Relaxed structures from a DFT study of an O vacancy in a stack of amorphous HfO2 between Pt(111) electrodes

They can include metastable forms and reference structures, such as a clean host or a free molecule. Learned potentials proposed many of the starting structures, and made any amorphous part.

A periodic cell (Hf46O91Pt75), relaxed in HSE06:
212
Lattice="10.0476 0 0 0.3865 10.0402 0 -0.5314 -0.224 28.2501" pbc="T T T"
Pt 7.624 1.783 0.014
Pt 4.332 8.359 0.007
Pt 7.124 9.158 0.033
Pt 2.821 2.939 0.059
Pt 5.626 3.633 0.1
Pt 6.342 6.279 0.117
Pt 9.111 7.082 0.07
Pt 9.868 9.742 0.125
Pt 4.715 1.067 0.179
Pt 3.63 5.622 0.185
Pt 9.763 4.071 2.037
Pt 6.366 0.731 2.342
Pt 9.035 1.317 2.341
Pt 1.551 1.979 2.327
Pt 7.096 3.371 2.287
Pt 2.364 4.718 2.32
Pt 7.821 5.99 2.284
Pt 5.915 8.042 2.28
Pt 8.581 8.655 2.312
Pt 3.565 0.019 2.428
Pt 4.262 2.697 2.399
Pt 5.095 5.341 2.418
Pt 0.52 6.708 2.413
Pt 3.229 7.431 2.385
Pt 1.26 9.323 2.465
Pt 5.833 2.306 4.539
Pt 8.592 3.037 4.481
Pt 1.189 3.812 4.499
Pt 6.658 5.001 4.545
Pt 7.845 0.318 4.597
Pt 0.492 1.079 4.636
Pt 3.116 1.702 4.63
Pt 3.873 4.431 4.613
Pt 9.35 5.677 4.621
Pt 4.728 7.05 4.628
Pt 7.466 7.655 4.592
Pt 5.482 9.633 4.556
Pt 1.958 6.427 4.748
Pt 10.092 8.363 4.732
Pt 2.695 9.017 4.762
Pt 5.51 3.972 6.74
Pt 4.74 1.259 6.753
Pt 7.43 2.018 6.775
Pt 0.043 2.786 6.805
Pt 2.753 3.439 6.795
Pt 8.193 4.758 6.848
Pt 7.066 9.348 6.808
Pt 9.365 0.083 6.915
Pt 1.993 0.698 6.916
Pt 6.243 6.663 6.855
Pt 4.293 8.655 6.907
Pt 3.526 6.055 6.962
Pt 8.978 7.431 6.953
Pt 0.814 5.374 7.133
Pt 1.543 8.038 7.186
Pt 4.343 2.896 8.958
Pt 3.659 0.371 9.107
Pt 6.298 0.997 9.13
Pt 1.654 2.446 9.057
Pt 7.118 3.611 9.063
Pt 5.258 5.551 9.083
Pt 5.932 8.408 9.146
Pt 8.951 1.72 9.183
Pt 7.83 6.472 9.212
Pt 2.351 5.135 9.318
Pt 3.199 7.829 9.319
Pt 1.245 9.892 9.31
Pt 9.703 4.44 9.394
Pt 8.561 9.108 9.388
Pt 0.433 7.184 9.482
O 5.352 4.749 11.06
O 0.82 0.232 11.311
O 2.926 5.237 11.323
O 9.288 4.395 11.432
O 3.209 7.973 11.377
Hf 3.856 3.257 11.518
O 10.019 6.96 11.537
Hf 4.769 6.698 11.619
Hf 8.828 0.918 11.763
Hf 7.256 4.211 11.91
O 3.679 1.171 12.139
Hf 7.889 8.064 12.065
Hf 1.354 8.396 12.105
O 5.778 8.411 12.086
O 7.04 0.056 12.227
Hf 1.021 5.1 12.235
O 6.914 6.234 12.307
O 2.128 3.28 12.564
O 7.834 2.45 12.685
O 5.314 3.132 12.918
O 9.565 9.123 12.953
Hf 5.162 0.135 13.079
O 0.015 1.802 13.051
O 1.766 6.73 13.391
Hf 1.953 1.413 13.451
O 4.604 6.469 13.603
O 2.07 9.328 13.826
O 7.585 4.515 13.993
O 0.247 4.6 14.039
O 7.812 7.791 14.145
Hf 8.998 2.908 14.412
Hf 6.533 6.197 14.532
O 4.56 9.114 14.511
O 3.596 1.619 14.741
Hf 3.208 7.591 14.654
O 6.11 0.824 14.8
Hf 5.348 2.758 14.91
Hf 9.344 8.953 15.123
O 1.068 2.226 15.171
O 8.777 0.97 15.327
O 5.285 4.642 15.532
Hf 0.835 5.384 15.813
O 2.79 5.78 15.755
O 0.33 7.267 15.825
O 7.211 2.86 15.991
O 5.361 7.096 16.079
Hf 3.806 0.137 16.316
O 9.584 3.872 16.414
O 7.632 6.114 16.374
O 2.989 8.407 16.544
O 7.997 8.929 16.61
O 0.571 9.539 16.744
Hf 6.963 0.888 16.832
O 4.921 1.945 16.844
Hf 0.385 1.53 16.883
Hf 4.352 5.529 17.072
Hf 7.795 4.355 17.294
O 5.744 9.528 17.413
O 2.294 0.939 17.484
Hf 6.705 7.653 17.607
Hf 1.303 8.005 17.767
O 8.643 1.412 17.86
O 1.149 5.875 17.947
O 5.869 4.322 18.137
O 3.233 4.209 18.154
O 0.836 2.719 18.593
O 4.807 6.846 18.599
Hf 4.574 2.724 18.728
O 6.478 1.593 18.904
O 7.609 6.163 18.938
O 8.327 3.787 19.138
O 4.051 0.873 19.395
O 0.068 7.975 19.434
O 2.54 8.503 19.384
Hf 1.453 4.452 19.461
O 7.268 8.54 19.457
Hf 2.045 1.238 19.567
O 0.202 0.425 19.75
Hf 8.636 1.845 19.878
Hf 5.835 0.095 20.172
Hf 6.693 4.655 20.195
O 2.692 2.967 20.372
Hf 3.802 7.186 20.357
O 5.111 3.489 20.497
Hf 8.586 7.261 20.461
O 0.159 5.356 20.853
O 2.711 5.443 20.873
O 7.552 0.708 21.143
Hf 1.15 8.96 21.07
O 0.047 2.587 21.188
O 5.005 8.586 21.227
O 5.192 5.901 21.26
O 7.518 3.184 21.383
O 2.221 0.455 21.512
O 7.702 5.747 21.612
O 5.155 1.064 21.811
Hf 3.831 3.886 22.05
O -0.022 7.618 22.044
O 2.549 7.723 21.991
Hf 9.13 4.176 22.248
O 7.7 8.281 22.163
Hf 6.158 7.128 22.52
O -0.032 0.02 22.623
Hf 1.381 6.116 22.741
Hf 1.019 1.766 22.834
Hf 3.83 -0.066 22.922
Hf 6.715 1.79 22.943
O 1.102 3.982 22.98
O 2.987 2.39 23.172
O 5.566 3.586 23.228
O 8.788 2.602 23.544
O 3.117 5.153 23.646
O 9.48 5.609 23.657
Hf 9.162 8.749 23.726
O 5.116 8.326 23.803
O 7.706 0.37 24.073
O 2.307 -0.101 24.227
O 5.05 0.876 24.201
O 6.181 6.066 24.162
O 0.952 7.432 24.537
O 0.865 2.175 24.887
Hf 2.297 3.666 24.906
O 8.116 7.61 25.089
Hf 5.941 4.334 25.17
Hf 8.938 1.586 25.345
O 6.852 2.414 25.275
O 0.085 9.784 25.373
Hf 9.342 6.046 25.609
Hf 5.758 7.642 25.611
Hf 1.92 8.853 25.645
O 4.187 3.197 25.661
O 7.878 4.699 25.903
O 1.023 4.88 25.954
Hf 5.326 1.343 26.067
O 3.802 8.155 26.195
O 6.336 9.439 26.33
O 5.316 5.841 26.437
Pt -0.356 2.05 27.999
Pt 7.984 4.217 27.964
Pt 0.578 4.752 28.029
Pt 1.548 0.115 28.246
Pt 1.136 7.505 28.231

A periodic cell (Hf46O92Pt75), relaxed in HSE06:
213
Lattice="10.0476 0 0 0.3865 10.0402 0 -0.5314 -0.224 28.2501" pbc="T T T"
Pt 2.783 3.005 0.018
Pt 7.077 9.275 0.031
Pt 5.457 3.705 0.131
Pt 6.303 6.328 0.086
Pt 9.068 7.237 0.077
Pt 9.837 9.83 0.051
Pt 4.631 1.111 0.173
Pt 3.617 5.738 0.164
Pt 9.727 4.173 2.105
Pt 8.909 1.496 2.168
Pt 5.873 8.161 2.238
Pt 6.283 0.853 2.296
Pt 1.475 2.079 2.291
Pt 7.002 3.495 2.284
Pt 2.329 4.811 2.293
Pt 7.781 6.099 2.272
Pt 8.545 8.805 2.306
Pt 3.495 0.117 2.429
Pt 4.199 2.79 2.413
Pt 5.053 5.467 2.42
Pt 0.465 6.808 2.396
Pt 3.183 7.529 2.377
Pt 1.192 9.438 2.423
Pt 7.769 0.447 4.538
Pt 0.372 1.183 4.541
Pt 8.529 3.12 4.472
Pt 1.152 3.911 4.498
Pt 6.61 5.09 4.536
Pt 7.421 7.783 4.521
Pt 5.427 9.767 4.549
Pt 3.014 1.802 4.605
Pt 5.747 2.404 4.566
Pt 3.829 4.529 4.6
Pt 9.288 5.772 4.598
Pt 4.685 7.183 4.588
Pt 1.908 6.533 4.698
Pt 10.034 8.47 4.703
Pt 2.625 9.135 4.725
Pt 6.255 6.817 6.735
Pt 9.302 0.186 6.845
Pt 4.637 1.356 6.783
Pt 7.325 2.109 6.77
Pt -0.015 2.842 6.786
Pt 2.725 3.505 6.781
Pt 5.456 4.11 6.758
Pt 8.122 4.827 6.832
Pt 7.002 9.473 6.79
Pt 1.935 0.763 6.876
Pt 3.458 6.143 6.878
Pt 8.93 7.532 6.936
Pt 4.233 8.738 6.877
Pt 0.738 5.442 7.05
Pt 1.508 8.104 7.107
Pt 1.608 2.448 9.023
Pt 4.318 3.025 8.992
Pt 5.147 5.768 8.967
Pt 3.626 0.45 9.136
Pt 6.993 3.729 9.095
Pt 5.89 8.491 9.116
Pt 6.25 1.075 9.166
Pt 8.88 1.771 9.151
Pt 2.393 5.105 9.227
Pt 7.752 6.512 9.158
Pt 1.174 9.856 9.196
Pt 9.659 4.443 9.301
Pt 3.151 7.838 9.267
Pt 8.52 9.151 9.326
Pt 0.378 7.131 9.393
O 0.731 0.058 11.177
O 2.886 5.085 11.201
O 9.344 4.375 11.323
O 3.214 7.812 11.307
O 0.099 6.882 11.431
Hf 3.897 3.053 11.604
O 5.304 4.529 11.628
Hf 4.819 6.569 11.664
Hf 8.85 0.824 11.759
Hf 7.308 4.157 11.905
O 3.514 0.965 12.067
Hf 1.404 8.309 12.109
O 5.783 8.357 12.056
Hf 1.053 5.018 12.217
Hf 7.847 8.034 12.176
O 7.053 0.029 12.26
O 7.008 6.171 12.287
O 7.996 2.437 12.639
O 2.215 3.235 12.69
O 5.357 2.398 12.907
O 9.589 9.012 12.954
Hf 5.165 0.202 13.149
O 0.089 1.602 13.061
O 1.795 6.604 13.374
Hf 2.032 1.318 13.531
O 4.607 6.448 13.649
O 2.085 9.217 13.835
O 7.182 4.269 14.009
O 0.099 4.54 13.965
O 7.808 7.701 14.185
Hf 9.086 2.75 14.44
O 4.605 9.01 14.534
Hf 6.477 6.103 14.626
O 3.713 1.455 14.719
Hf 3.192 7.542 14.706
O 6.215 0.693 14.878
Hf 5.573 2.774 14.914
O 1.136 2.177 15.166
Hf 9.44 8.867 15.168
O 8.874 0.875 15.357
O 5.071 4.549 15.6
Hf 0.809 5.302 15.773
O 0.479 7.248 15.764
O 2.734 5.778 15.884
O 7.332 2.818 16.06
O 5.416 6.985 16.197
Hf 3.943 0.045 16.328
O 9.639 3.655 16.313
O 7.728 6.012 16.316
O 3.102 8.371 16.581
O 8.111 8.845 16.638
Hf 7.087 0.808 16.836
O 5.089 1.84 16.766
O 0.705 9.471 16.805
Hf 0.496 1.476 16.913
Hf 4.287 5.566 17.271
O 2.426 0.948 17.442
Hf 8.056 4.356 17.384
O 5.861 9.456 17.543
Hf 6.841 7.552 17.664
O 0.518 5.544 17.787
Hf 1.437 7.846 17.805
O 8.765 1.342 17.891
O 6.01 4.32 18.099
O 3.294 3.923 18.172
O 0.918 2.705 18.632
Hf 4.809 2.654 18.57
O 2.701 6.321 18.633
O 5.187 6.771 18.767
O 6.608 1.532 18.902
O 7.812 6.104 18.91
O 8.36 3.742 19.238
O 4.149 0.947 19.382
Hf 1.548 4.551 19.362
O 2.644 8.79 19.426
Hf 2.156 1.215 19.534
O 0.25 7.927 19.472
O 7.441 8.488 19.492
O 0.274 0.525 19.904
Hf 8.636 1.82 19.889
Hf 5.859 -0.007 20.112
Hf 6.632 4.695 20.152
Hf 3.752 7.116 20.252
O 5.011 3.51 20.408
Hf 8.733 7.201 20.483
O 2.374 2.889 20.748
O 0.153 5.371 20.88
O 2.69 5.38 20.994
O 7.528 0.67 21.145
Hf 1.259 8.998 21.09
O 5.081 8.544 21.199
O 5.136 5.846 21.324
O 7.386 3.217 21.374
O -0.271 2.525 21.483
O 2.373 0.417 21.552
O 7.679 5.76 21.581
O 5.122 1.033 21.729
Hf 3.84 3.906 22.033
O 2.622 7.694 21.96
O 0.053 7.67 22.066
O 7.771 8.253 22.22
Hf 8.996 4.2 22.349
Hf 6.19 7.109 22.482
Hf 1.211 1.838 22.645
Hf 1.386 6.08 22.638
O 0.132 0.043 22.705
Hf 6.704 1.791 22.772
Hf 3.923 -0.146 22.878
O 1.013 4.012 23.021
O 3.047 2.485 23.311
O 5.538 3.538 23.274
O 3.062 5.181 23.683
O 9.465 5.713 23.658
Hf 9.229 8.82 23.709
O 5.182 8.281 23.818
O 8.128 3.096 23.902
O 7.847 0.554 23.977
O 5.203 0.883 24.127
O 6.281 6.022 24.14
O 2.51 -0.058 24.327
O 0.923 7.516 24.59
O 0.741 2.23 24.696
Hf 2.295 3.713 24.864
Hf 6.12 4.269 25.124
O 8.109 7.705 25.127
Hf 8.947 1.678 25.316
O -0.288 -0.19 25.436
Hf 9.392 6.146 25.57
Hf 5.859 7.606 25.593
Hf 1.956 8.913 25.635
O 4.241 3.23 25.686
Hf 5.093 1.295 26.011
O 6.855 2.23 26.049
O 7.953 4.772 26.01
O 0.992 4.905 25.984
O 3.827 8.133 26.206
O 6.301 9.46 26.326
O 5.406 5.789 26.391
Pt -0.337 2.172 27.98
Pt 8.014 4.417 28.05
Pt 0.6 4.843 28.036
Pt 1.508 0.181 28.218
Pt 7.091 1.813 28.152
Pt 1.103 7.579 28.245
Pt 3.79 8.194 28.239
